Relaxed structures from a DFT study of the hcp Ru(0001) / 12.3 H atoms per nm² / hcp Ru(0001) junction

They can include metastable forms and reference structures, such as a clean host or a free molecule. Learned potentials proposed many of the starting structures, and made any amorphous part.

One of the parted halves (H3Ru54), relaxed in r2SCAN with the first 18 atoms held:
57
Lattice="8.113 0 0 -4.0565 7.0261 0 0 0 33" pbc="T T F"
Ru 0 1.56 23.686
Ru 2.704 1.56 23.686
Ru 5.409 1.56 23.686
Ru -1.352 3.902 23.686
Ru 1.352 3.902 23.686
Ru 4.056 3.902 23.686
Ru -2.704 6.244 23.686
Ru 0 6.244 23.686
Ru 2.704 6.244 23.686
Ru 1.352 2.341 25.817
Ru 4.056 2.341 25.817
Ru 6.761 2.341 25.817
Ru 0 4.683 25.817
Ru 2.704 4.683 25.817
Ru 5.409 4.683 25.817
Ru -1.352 7.025 25.817
Ru 1.352 7.025 25.817
Ru 4.056 7.025 25.817
H 6.762 0.783 14.149
H 2.705 3.125 14.149
H -1.352 5.467 14.149
Ru 0.005 1.558 15.225
Ru 2.705 1.553 15.225
Ru 5.403 1.558 15.225
Ru -1.352 3.895 15.224
Ru 1.347 3.901 15.225
Ru 4.062 3.901 15.225
Ru -2.71 6.243 15.225
Ru 0.005 6.243 15.225
Ru 2.704 6.237 15.225
Ru 5.415 0.001 17.282
Ru 8.107 0.001 17.282
Ru 1.358 2.343 17.282
Ru 4.051 2.343 17.282
Ru 6.761 2.332 17.281
Ru -2.698 4.685 17.282
Ru -0.006 4.685 17.282
Ru 2.704 4.674 17.281
Ru -1.352 7.016 17.281
Ru 0.003 1.561 19.413
Ru 2.704 1.557 19.414
Ru 5.405 1.561 19.413
Ru -1.352 3.899 19.414
Ru 1.349 3.903 19.413
Ru 4.06 3.903 19.413
Ru -2.708 6.245 19.413
Ru 0.003 6.245 19.413
Ru 2.704 6.241 19.414
Ru 5.41 0 21.571
Ru 8.112 0 21.57
Ru 1.354 2.342 21.571
Ru 4.055 2.342 21.571
Ru 6.761 2.339 21.57
Ru -2.703 4.684 21.571
Ru -0.002 4.684 21.571
Ru 2.704 4.681 21.571
Ru -1.352 7.023 21.57
